Relaxed structures: P42/mnm SnO2(100) on Fddd Ag2SO4(011)

3 cells of SnO2(100) on 1 of Ag2SO4(011), with [01-1] along [100]; the film is strained by +3.5% and −1.1% in the plane and −1.3% along its normal. The learned potential PET-MAD placed the film on the substrate, for up to three pairs of terminations. DFT then relaxed up to 6 Å on each side of the interface, with the rest of the substrate held and the rest of the film rigid, and the same atoms of each slab alone.

The interface (20 Ag, 88 O, 10 S and 24 Sn atoms), relaxed in r2SCAN+rVV10:
142
Lattice="5.7743 0 0 0 8.098 0 0 0 51.2" pbc="T T F"
O 3.51 0.457 6.656
O 3.679 4.506 6.654
Ag 1.54 1.268 7.025
Ag 5.655 5.317 7.02
O 5.27 1.856 7.597
O 1.922 5.903 7.604
S 4.416 0.644 7.799
S 2.78 4.694 7.802
O 5.301 7.558 7.95
O 1.896 3.509 7.958
O 3.641 0.815 9.07
O 3.562 4.867 9.068
Ag 5.603 3.493 9.324
Ag 1.594 7.54 9.324
Ag 2.846 2.67 10.322
Ag 4.365 6.719 10.321
O 0.85 1.332 10.616
O 0.593 5.382 10.617
O 4.93 2.666 11.692
O 2.288 6.715 11.692
S 0 1.453 11.83
S 1.444 5.502 11.83
O 4.93 0.24 11.968
O 2.288 4.29 11.968
O 0.844 1.578 13.044
O 0.6 5.627 13.044
Ag 2.887 0.299 13.264
Ag 4.331 4.348 13.264
Ag 1.444 3.473 14.352
Ag 0 7.522 14.352
O 3.487 2.194 14.572
O 3.731 6.243 14.572
O 5.175 3.531 15.648
O 2.043 7.58 15.648
S 4.331 2.318 15.786
S 2.887 6.367 15.786
O 5.175 1.106 15.924
O 2.043 5.155 15.924
O 3.487 2.443 17
O 3.731 6.492 17
Ag 1.444 1.164 17.22
Ag 0 5.213 17.22
Ag 4.331 0.289 18.307
Ag 2.887 4.338 18.307
O 0.844 3.059 18.527
O 0.6 7.108 18.527
O 2.288 0.347 19.603
O 4.93 4.396 19.603
S 0 3.184 19.741
S 1.444 7.233 19.741
O 4.93 1.971 19.879
O 2.288 6.02 19.879
O 0.89 3.256 20.929
O 0.576 7.363 20.939
Ag 4.231 6.334 21.098
Ag 3.061 1.984 21.445
Ag 1.987 4.84 22.216
Ag 0.304 1.159 22.259
O 5.304 5.099 22.767
O 3.962 0.122 22.999
O 3.566 3.536 23.434
O 2.095 6.779 23.427
O 0.133 2.962 23.721
S 4.921 4.054 23.758
S 2.837 7.939 23.946
O 1.97 1.041 23.985
Ag 5.65 7.024 24.22
O 4.971 4.728 25.096
Ag 1.905 2.905 25.327
O 3.365 7.638 25.308
O 4.357 2.234 26.19
O 2.413 4.888 26.214
O 0.558 7.679 26.185
Sn 4.123 4.084 27.043
Sn 2.188 6.771 27.021
Sn 0.169 1.35 27.091
O 4.02 6.048 27.834
O 2.047 0.638 27.896
O 0.17 3.352 27.863
O 4.889 0.595 28.599
O 3.01 3.312 28.574
O 1.068 6.02 28.554
Sn 3.145 1.405 29.422
Sn 1.266 4.121 29.396
Sn 5.091 6.793 29.414
O 1.429 2.231 30.299
O 5.295 4.911 30.29
O 3.362 7.604 30.299
O 4.327 2.22 30.865
O 2.416 4.928 30.857
O 0.487 7.622 30.858
Sn 0.267 1.4 31.751
Sn 4.117 4.099 31.751
Sn 2.192 6.799 31.751
O 1.948 0.552 32.686
O 0.024 3.251 32.686
O 3.873 5.95 32.686
O 4.836 0.552 33.162
O 2.912 3.251 33.162
O 0.987 5.951 33.162
Sn 3.155 1.401 34.096
Sn 1.23 4.1 34.096
Sn 5.079 6.799 34.096
O 1.471 2.246 35.029
O 5.321 4.945 35.029
O 3.396 7.644 35.029
O 4.357 2.246 35.511
O 2.432 4.945 35.511
O 0.507 7.644 35.511
Sn 0.267 1.4 36.443
Sn 4.117 4.099 36.443
Sn 2.192 6.799 36.443
O 1.948 0.552 37.378
O 0.024 3.251 37.378
O 3.873 5.95 37.378
O 4.836 0.552 37.854
O 2.912 3.251 37.854
O 0.987 5.951 37.854
Sn 3.155 1.401 38.788
Sn 1.23 4.1 38.788
Sn 5.079 6.799 38.788
O 1.46 2.232 39.699
O 5.309 4.931 39.699
O 3.385 7.631 39.699
O 4.343 2.227 40.222
O 2.418 4.927 40.222
O 0.494 7.626 40.222
Sn 0.272 1.401 41.129
Sn 4.121 4.101 41.129
Sn 2.197 6.8 41.129
O 1.995 0.588 42.017
O 0.07 3.287 42.017
O 3.92 5.987 42.017
O 4.948 0.629 42.641
O 3.023 3.329 42.641
O 1.098 6.028 42.641
Sn 3.1 1.361 43.516
Sn 1.176 4.06 43.516
Sn 5.025 6.759 43.516
O 1.665 2.375 44.527
O 5.514 5.074 44.527
O 3.589 7.773 44.527

The strained slab of P42/mnm SnO2(100) alone (48 O and 24 Sn atoms), relaxed in r2SCAN+rVV10:
72
Lattice="5.7743 0 0 0 8.098 0 0 0 32" pbc="T T F"
O 4.525 2.37 6.754
O 2.6 5.069 6.754
O 0.675 7.769 6.754
Sn 0.197 1.363 7.758
Sn 4.047 4.062 7.759
Sn 2.122 6.761 7.759
O 2.053 0.635 8.628
O 0.128 3.334 8.628
O 3.978 6.033 8.628
O 4.875 0.592 9.255
O 2.95 3.291 9.255
O 1.025 5.991 9.256
Sn 3.148 1.401 10.144
Sn 1.223 4.101 10.144
Sn 5.073 6.8 10.144
O 1.445 2.228 11.049
O 5.294 4.928 11.05
O 3.369 7.627 11.049
O 4.336 2.233 11.568
O 2.411 4.932 11.568
O 0.487 7.632 11.568
Sn 0.257 1.401 12.48
Sn 4.106 4.1 12.48
Sn 2.182 6.799 12.48
O 1.938 0.552 13.416
O 0.013 3.252 13.416
O 3.863 5.951 13.416
O 4.826 0.552 13.892
O 2.901 3.252 13.892
O 0.977 5.951 13.892
Sn 3.144 1.401 14.826
Sn 1.22 4.1 14.826
Sn 5.069 6.8 14.826
O 1.461 2.246 15.759
O 5.311 4.946 15.759
O 3.386 7.645 15.759
O 4.347 2.246 16.241
O 2.422 4.946 16.241
O 0.497 7.645 16.241
Sn 0.257 1.401 17.172
Sn 4.106 4.1 17.172
Sn 2.182 6.799 17.172
O 1.938 0.552 18.108
O 0.013 3.252 18.108
O 3.863 5.951 18.108
O 4.826 0.552 18.584
O 2.901 3.252 18.584
O 0.977 5.951 18.584
Sn 3.144 1.401 19.518
Sn 1.22 4.1 19.518
Sn 5.069 6.8 19.518
O 1.45 2.233 20.428
O 5.299 4.932 20.428
O 3.374 7.631 20.428
O 4.333 2.228 20.951
O 2.408 4.927 20.951
O 0.483 7.627 20.951
Sn 0.262 1.402 21.858
Sn 4.111 4.101 21.858
Sn 2.187 6.801 21.858
O 1.985 0.588 22.747
O 0.06 3.288 22.747
O 3.909 5.987 22.747
O 4.938 0.63 23.371
O 3.013 3.329 23.371
O 1.088 6.029 23.371
Sn 3.09 1.361 24.246
Sn 1.165 4.061 24.246
Sn 5.015 6.76 24.246
O 1.655 2.375 25.257
O 5.504 5.074 25.257
O 3.579 7.774 25.257
